Relaxed surfaces of BaO2 (I4/mmm)

Miller indices refer to the conventional cell with roughly a = 3.8 Å, c = 6.8 Å. A slab's termination, or an adsorbate's site, needn't be the most stable one. Unless it was free, the lattice is the bulk crystal's, which may come from another functional.

A (001) slab (5 Ba and 10 O atoms), relaxed in r2SCAN+rVV10:
15
Lattice="3.7938 0 0 0 3.7938 0 0 0 30.9224" pbc="T T F"
O 0 0 7.896
Ba 1.897 1.897 8.668
O 0 0 9.391
O 1.897 1.897 11.309
Ba 0 0 12.049
O 1.897 1.897 12.792
O 0 0 14.719
Ba 1.897 1.897 15.461
O 0 0 16.204
O 1.897 1.897 18.13
Ba 0 0 18.874
O 1.897 1.897 19.614
O 0 0 21.531
Ba 1.897 1.897 22.254
O 0 0 23.027
